Relaxed structures from a DFT study of an interstitial O2 molecule in amorphous In-Ga-Zn oxide (In:Ga:Zn = 1:1:2)

They can include metastable forms and reference structures, such as a clean host or a free molecule. Learned potentials proposed many of the starting structures, and made any amorphous part.

A periodic cell (Ga18In18O92Zn36, charge -2), relaxed in HSE06:
164
Lattice="12.6079 0 0 0 12.6079 0 0 0 12.6079" pbc="T T T"
O 3.364 12.025 0.034
O 9.897 0.189 0.121
Zn 7.773 3.651 0.108
O 1.691 6.088 0.093
O 5.31 9.905 0.135
Zn 5.419 11.964 0.149
O 11.05 9.682 0.165
O 11.727 6.9 0.324
O 8.321 9.385 0.451
O 1.484 10.203 0.552
Zn 3.171 7.123 0.74
In 9.899 7.889 0.691
O 2.541 3.194 0.771
O 7.297 12.027 0.779
Zn 11.74 0.465 0.937
O 7.633 5.475 0.939
Ga 6.139 6.484 0.945
In 2.597 1.058 0.996
Zn 3.523 10.192 1.188
Ga 12.468 9.966 1.307
Ga 8.511 0.682 1.356
Ga 10.712 3.817 1.425
O 12.521 4.37 1.377
Ga 0.371 6.16 1.41
O 4.484 5.805 1.505
Zn 6.799 10.092 1.469
O 8.134 2.441 1.571
O 4.55 1.532 1.721
In 4.507 3.678 1.768
O 11.287 2.12 1.855
O 12 11.527 2.128
O 6.204 7.822 2.221
O 3.283 8.422 2.308
O 9.91 4.862 2.636
O 12.446 8.717 2.622
O 1.401 1.139 2.741
In 0.978 3.164 2.678
O 9.562 8.028 2.677
O 4.613 11.197 2.659
Zn 8.014 4.976 2.782
O 9.357 0.198 2.907
O 1.362 6.344 2.915
Ga 4.877 0.353 3.14
O 6.147 3.91 3.219
Ga 4.662 7.666 3.299
Zn 7.309 2.308 3.396
Zn 1.594 8.269 3.365
O 7.28 10.246 3.383
O 2.933 3.625 3.45
O 6.573 0.601 3.728
In 7.712 8.257 3.723
In 10.516 1.727 3.782
Ga 10.959 8.372 3.817
Ga 12.123 11.301 3.943
Zn 8.088 11.906 4.004
Zn 2.545 5.406 4.105
O 12.045 3.401 4.153
Zn 10.845 5.023 4.268
O 7.522 6.189 4.283
O 3.607 0.703 4.44
O 8.869 2.809 4.428
Zn 5.511 10.575 4.363
Ga 1.757 0.446 4.478
O 4.264 6.284 4.503
O 11.519 6.811 4.55
O 1.29 11.275 4.553
O 11.773 0.329 4.681
O 5.37 8.656 4.7
O 11.131 9.97 4.734
In 5.876 4.979 5.008
Zn 3.509 2.518 5.087
O 9.056 8.305 5.322
O 1.617 8.37 5.271
O 1.594 1.892 5.764
O 1.388 5.024 5.766
O 8.915 11.79 5.791
In 0.415 6.872 5.94
O 5.677 11.564 6.006
In 0.011 3.238 6.11
O 4.553 3.779 6.117
O 10.108 4.86 6.089
In 8.743 6.436 6.089
Zn 9.665 9.982 6.124
Zn 1.825 10.125 6.148
Zn 10.669 0 6.272
O 10.758 1.958 6.517
In 8.825 3.121 6.477
In 4.582 8.067 6.566
O 7.215 4.921 6.684
Zn 7.264 12.493 6.715
O 7.296 1.803 6.947
Zn 3.101 4.916 6.901
O 3.665 9.881 6.896
Ga 4.199 11.858 7.079
O 4.169 1.152 7.251
O 2.16 11.997 7.271
Zn 5.572 2.444 7.427
O 3.236 6.754 7.443
O 6.53 7.836 7.359
O 11.785 6.994 7.57
O 11.14 11.444 7.765
In 2.23 1.474 7.883
O 12.152 3.78 8.034
O 9.303 9.489 8.013
Zn 10.632 5.141 8.149
O 1.186 9.583 8.134
O 2.485 3.64 8.232
O 9.023 6.518 8.216
Zn 7.293 9.385 8.216
O 7.604 11.376 8.362
O 9.371 3.45 8.521
In 6.942 6.077 8.474
In 10.965 1.938 8.625
Zn 10.291 7.957 8.595
Zn 0.474 7.935 8.712
In 0.45 11.527 8.681
O 0.353 1.055 8.803
Ga 9.486 11.307 8.817
O 4.588 11.458 8.889
In 3.123 9.872 9.035
Zn 0.955 4.505 9.104
O 9.59 0.497 9.281
O 5.117 5.645 9.281
O 5.725 2.889 9.383
Zn 7.758 3.198 9.501
O 4.503 8.418 9.485
O 1.165 6.338 9.628
In 3.276 6.688 9.618
Zn 3.825 3.321 9.668
Zn 6.336 11.522 9.777
O 11.629 8.337 10.034
O 2.773 1.698 10.114
O 11.047 5.363 10.192
O 6.678 9.548 10.244
O 2.261 11.42 10.156
Zn 3.78 0.074 10.306
O 7.466 5.066 10.332
O 9.554 10.498 10.578
Zn 0.793 1.648 10.71
O 11.285 2.121 10.739
O 12.434 11.193 10.724
O 3.486 4.847 10.939
O 2.346 8.319 10.876
Ga 11.26 9.86 10.948
O 5.613 0.211 11.032
O 0.718 3.748 11.039
Ga 5.604 5.138 11.014
Zn 9.202 5.62 10.998
Zn 9.529 1.159 11.085
Zn 12.322 6.746 11.063
Zn 8.212 8.965 11.117
Zn 6.039 2.043 11.2
O 7.986 2.321 11.244
Ga 11.432 3.865 11.171
Ga 5.218 8.729 11.224
O 9.26 7.438 11.405
O 5.728 6.932 11.801
Ga 1.452 11.428 11.795
O 3.352 8.498 11.906
Ga 2.104 4.42 12.082
O 5.672 3.725 12.292
O 0.837 0.561 12.404
O 10.049 4.157 12.366
Zn 9.195 11.019 12.607
